Relaxed point defects in Cu2BeSnTe4 (I-4)

Each is one defect in a periodic cell, named by the atoms that it adds and removes. Nearby atoms may have rearranged, and its site needn't be the most stable one. Unless it was free, the lattice is the bulk crystal's, which may come from another functional.

Sn in place of one Be atom (Be5Cu12Sn7Te24, charge +1, atomic moments summing to 0.7 μB), loosely relaxed in r2SCAN:
48
Lattice="3.0107 -9.032 -5.9716 3.0107 9.032 -5.9716 9.032 -3.0107 5.9716" pbc="T T T"
Cu 6.024 -3.074 -9.057
Te 4.41 -1.769 -7.579
Te 7.617 1.833 -7.577
Te 7.329 -4.419 -7.319
Te 10.658 -1.572 -7.34
Te 4.68 4.479 -7.345
Be 6.024 -6.019 -5.976
Cu 9.062 -3.084 -6.024
Cu 15.029 -3.024 -5.95
Sn 6.056 0 -5.975
Be 12.024 -0.032 -5.979
Cu 3.025 3.081 -6.001
Be 6.029 6.018 -5.964
Te 7.616 -7.375 -4.675
Te 10.463 -4.717 -4.671
Te 4.484 -4.608 -4.68
Te 13.582 -1.363 -4.632
Te 10.499 1.317 -4.597
Te 7.583 4.656 -4.621
Te 4.462 7.372 -4.633
Te 4.231 1.545 -4.371
Te 7.864 -1.584 -4.348
Sn 6.089 -9.048 -3.077
Cu 2.968 -5.925 -3.096
Sn 11.927 -2.966 -3.087
Cu 9.031 -6.026 -3.001
Sn 12.024 3.009 -2.98
Sn 6.014 -3.089 -2.901
Cu 2.921 -0.054 -2.877
Cu 9.145 0.029 -2.866
Sn 6.046 3.09 -2.915
Te 10.334 -7.518 -1.373
Te 7.681 1.455 -1.357
Te 10.383 4.576 -1.359
Te 7.744 -4.588 -1.305
Te 4.382 -1.464 -1.333
Te 10.451 -1.465 -1.265
Te 1.6 1.466 -1.303
Cu 11.932 -6.071 0.003
Be 9.048 -3.003 0.046
Cu 6.051 -0.017 -0.015
Be 9.033 3.012 -0.021
Cu 6.111 -5.994 0.073
Te 10.549 1.631 1.302
Te 10.584 -4.382 1.38
Te 7.476 -1.657 1.36
Cu 6.016 -3.007 2.979
Sn 9.019 -0.006 2.983

Be in place of one Cu atom (Be17Cu31Sn16Te64, charge +1), relaxed in r2SCAN:
128
Lattice="0 -12.0427 -11.9432 -12.0427 0 -11.9432 12.0427 0 -11.9432" pbc="T T T"
Te 1.328 -10.441 -31.275
Be -0.02 -12.033 -29.862
Cu -3.011 -9.035 -29.856
Te -1.556 -10.682 -28.496
Te 4.47 -10.689 -28.499
Te 1.556 -7.386 -28.495
Sn -6.025 -9.045 -26.864
Sn -0.002 -9.033 -26.858
Te -4.362 -10.598 -25.241
Te 1.654 -10.599 -25.242
Te 7.681 -10.597 -25.24
Te -1.656 -7.465 -25.241
Te 4.36 -7.466 -25.24
Te 1.656 -4.583 -25.243
Cu 6.017 -12.039 -23.88
Be -3.007 -9.031 -23.892
Be 3.006 -9.033 -23.893
Cu -6.019 -6.026 -23.879
Cu -0.001 -6.023 -23.878
Be -3.006 -3.012 -23.89
Cu 0.004 0.001 -23.874
Te -7.466 -10.38 -22.544
Te -1.455 -10.388 -22.533
Te 4.557 -10.39 -22.531
Te 10.615 -10.368 -22.474
Te -4.557 -7.675 -22.53
Te 1.454 -7.679 -22.532
Te 7.465 -7.688 -22.543
Te -1.456 -4.369 -22.529
Te 4.566 -4.37 -22.529
Te 1.453 -1.669 -22.538
Sn -3.012 -12.038 -20.901
Cu -6.017 -9.031 -20.902
Cu -0.002 -9.033 -20.899
Cu 6.012 -9.034 -20.901
Sn -3.008 -6.021 -20.89
Sn 3.007 -6.025 -20.901
Cu 0 -3.017 -20.897
Cu 6.02 -3.011 -20.89
Sn -9.027 -6.004 -20.847
Sn -3.022 -0.018 -20.849
Te -4.664 -10.477 -19.273
Te 1.353 -10.477 -19.27
Te 7.364 -10.471 -19.265
Te -7.367 -7.594 -19.266
Te -1.355 -7.588 -19.271
Te 4.661 -7.586 -19.274
Te 10.712 -7.623 -19.332
Te -4.666 -4.456 -19.272
Te 1.358 -4.463 -19.271
Te 7.39 -4.472 -19.266
Te -1.344 -1.577 -19.258
Te 4.651 -1.551 -19.266
Be -6.017 -12.036 -17.922
Be -0.002 -12.04 -17.924
Cu -9.034 -9.03 -17.914
Cu -3.011 -9.032 -17.91
Cu 3.008 -9.032 -17.91
Be -12.023 -6.034 -17.917
Be -6.017 -6.017 -17.916
Be 0 -6.025 -17.924
Be 6.017 -6.029 -17.922
Cu -9.033 -3.009 -17.903
Cu -3.013 -3.013 -17.903
Cu 3.006 -3.013 -17.908
Cu 9.034 -3.01 -17.908
Te -1.556 -10.688 -16.561
Te 4.462 -10.687 -16.561
Te -4.463 -7.377 -16.561
Te 1.554 -7.378 -16.561
Te 7.57 -7.378 -16.554
Te -7.575 -4.665 -16.557
Te -1.554 -4.67 -16.562
Te 4.47 -4.664 -16.563
Te 10.492 -4.669 -16.56
Te -4.47 -1.358 -16.557
Te 1.55 -1.353 -16.561
Te 7.573 -1.359 -16.562
Sn -6.022 -9.019 -14.922
Sn -0.003 -9.032 -14.932
Cu -9.031 -6.022 -14.928
Cu -3.012 -6.019 -14.929
Cu 3.009 -6.021 -14.932
Cu 9.031 -6.021 -14.926
Sn -12.032 -3.011 -14.923
Sn -6.023 -3.011 -14.925
Sn -0.014 -3.01 -14.925
Sn 6.019 -3.011 -14.921
Cu -3.014 -0.001 -14.928
Cu 3.009 -0.001 -14.926
Te 1.649 -10.6 -13.307
Te -1.652 -7.465 -13.305
Te 4.359 -7.467 -13.296
Te -4.368 -4.573 -13.303
Te 1.656 -4.577 -13.302
Te 7.675 -4.574 -13.294
Te -7.677 -1.449 -13.303
Te -1.657 -1.44 -13.3
Te 4.364 -1.448 -13.294
Te 10.385 -1.445 -13.298
Be 3 -9.051 -11.953
Be -3.003 -9.012 -11.954
Be -9.025 -3.018 -11.958
Be -3.017 -3.004 -11.958
Cu -6.024 -6.02 -11.944
Cu -0.005 -6.023 -11.932
Be 3.004 -3.01 -11.947
Cu -6.02 -0.002 -11.944
Cu -0.001 0 -11.935
Te -1.454 -4.356 -10.594
Te 4.555 -4.383 -10.592
Te -4.566 -1.653 -10.586
Te 1.456 -1.654 -10.585
Te 7.486 -1.642 -10.592
Te 1.424 -7.699 -10.531
Be -0.003 -9.035 -8.969
Sn -3.029 -6.014 -8.998
Cu -0.004 -3.005 -8.955
Cu 6.019 -3.011 -8.964
Sn -9.017 -0.008 -8.998
Sn 3.005 0.001 -8.948
Te 1.339 -4.445 -7.313
Te -1.362 -1.558 -7.329
Te 4.661 -1.567 -7.33
Be 6.015 -0.006 -5.973
Te 1.552 -1.353 -4.619
Cu -3.012 -0.001 -2.987
Cu 3.01 -0.003 -2.987

Cu in place of one Be atom (Be15Cu33Sn16Te64, charge -1), relaxed in r2SCAN:
128
Lattice="0 -12.0427 -11.9432 -12.0427 0 -11.9432 12.0427 0 -11.9432" pbc="T T T"
Te 1.388 -10.418 -31.237
Cu 0.002 -12.041 -29.859
Te 4.463 -10.688 -28.502
Te -1.608 -10.649 -28.472
Te 1.551 -7.39 -28.49
Cu -3.015 -12.032 -26.86
Sn -6.007 -9.027 -26.866
Sn -0.04 -9.041 -26.87
Cu -3.009 -6.025 -26.871
Cu 3.009 -6.021 -26.869
Sn -0.002 -3.012 -26.864
Te -4.367 -10.593 -25.232
Te 1.652 -10.584 -25.25
Te 7.681 -10.592 -25.239
Te -1.65 -7.456 -25.226
Te 4.374 -7.47 -25.245
Te 1.659 -4.57 -25.238
Cu 6.021 -12.037 -23.884
Be -3.007 -9.024 -23.893
Be 3.01 -9.033 -23.899
Cu -6.02 -6.021 -23.879
Cu 0.007 -6.019 -23.876
Cu 6.023 -6.02 -23.878
Cu 0.002 0.001 -23.872
Te -7.46 -10.387 -22.55
Te -1.455 -10.388 -22.533
Te 4.567 -10.385 -22.534
Te 10.581 -10.392 -22.52
Te -4.56 -7.675 -22.525
Te 1.463 -7.675 -22.53
Te 7.488 -7.67 -22.526
Te -1.457 -4.369 -22.547
Te 4.562 -4.369 -22.527
Te 1.472 -1.644 -22.52
Sn -9.041 -11.988 -20.888
Sn -3.012 -12.038 -20.898
Cu -6.024 -9.032 -20.9
Cu -0.001 -9.029 -20.9
Cu 6.025 -9.033 -20.899
Sn -9.026 -6.03 -20.898
Sn -3.012 -6.009 -20.901
Sn 3.005 -6.018 -20.886
Sn 9.042 -6.02 -20.884
Cu -6.016 -3.009 -20.898
Cu -0.008 -3.016 -20.917
Sn -2.993 -0.045 -20.887
Te -4.667 -10.48 -19.271
Te 1.36 -10.479 -19.273
Te 7.393 -10.486 -19.283
Te -7.364 -7.579 -19.267
Te -1.358 -7.574 -19.276
Te 4.67 -7.585 -19.272
Te 10.695 -7.593 -19.27
Te -4.673 -4.463 -19.267
Te 7.374 -4.455 -19.27
Te 1.353 -4.445 -19.273
Te -1.382 -1.62 -19.295
Te 4.655 -1.551 -19.285
Be 0.003 -12.041 -17.921
Be 6.036 -12.035 -17.923
Cu -9.016 -9.023 -17.917
Cu -3.009 -9.03 -17.911
Cu 3.013 -9.031 -17.905
Cu 9.026 -9.019 -17.9
Be -12.032 -6.031 -17.917
Be -6.017 -6.021 -17.922
Be -0.004 -6.007 -17.92
Be 6.022 -6.019 -17.92
Cu -9.03 -3.011 -17.91
Cu -3.02 -3.02 -17.924
Cu 3.021 -3.019 -17.904
Cu 9.032 -3.01 -17.905
Te -1.547 -10.683 -16.556
Te 4.48 -10.684 -16.554
Te -4.464 -7.374 -16.558
Te 1.553 -7.371 -16.561
Te 7.572 -7.365 -16.566
Te -7.569 -4.667 -16.558
Te 4.475 -4.672 -16.564
Te 10.496 -4.669 -16.559
Te -4.453 -1.353 -16.563
Te 7.569 -1.357 -16.555
Te -1.542 -4.651 -16.547
Te 1.617 -1.39 -16.531
Cu 3.013 -12.039 -14.926
Sn -6.018 -9.038 -14.929
Sn 0.006 -9.025 -14.922
Cu -3.007 -6.016 -14.927
Cu 3.011 -6.015 -14.928
Sn -6.018 -3.001 -14.932
Sn 0.049 -2.999 -14.93
Sn 6.013 -3.013 -14.922
Cu 3.024 -0.011 -14.915
Cu 9.032 0 -14.926
Te 1.656 -10.591 -13.298
Te -1.653 -7.466 -13.296
Te 4.372 -7.465 -13.31
Te -4.369 -4.567 -13.302
Te 1.655 -4.584 -13.283
Te 7.677 -4.574 -13.307
Te -1.645 -1.456 -13.309
Te -7.674 -1.448 -13.298
Te 4.372 -1.45 -13.286
Te 10.389 -1.447 -13.296
Be 3.026 -9.028 -11.955
Be -3.002 -3.006 -11.956
Be 9.024 -3.01 -11.951
Be -3.002 -9.034 -11.941
Cu -0.003 -6.022 -11.933
Be -9.032 -3.003 -11.942
Be 3.015 -3.018 -11.947
Cu -6.017 -0.004 -11.942
Cu 0.002 0.001 -11.945
Te 1.466 -7.67 -10.604
Te -1.457 -4.365 -10.587
Te 4.568 -4.367 -10.58
Te -4.559 -1.656 -10.59
Te 1.462 -1.653 -10.587
Te 7.469 -1.651 -10.601
Cu 0.016 -9.018 -8.97
Cu -6.023 -3.006 -8.956
Cu 0.003 -3.011 -8.956
Sn 3.016 -0.002 -8.954
Te 1.362 -4.464 -7.331
Te -1.356 -1.56 -7.33
Te 4.672 -1.559 -7.326
Be -6.028 -0.004 -5.981
Te 1.555 -1.357 -4.613
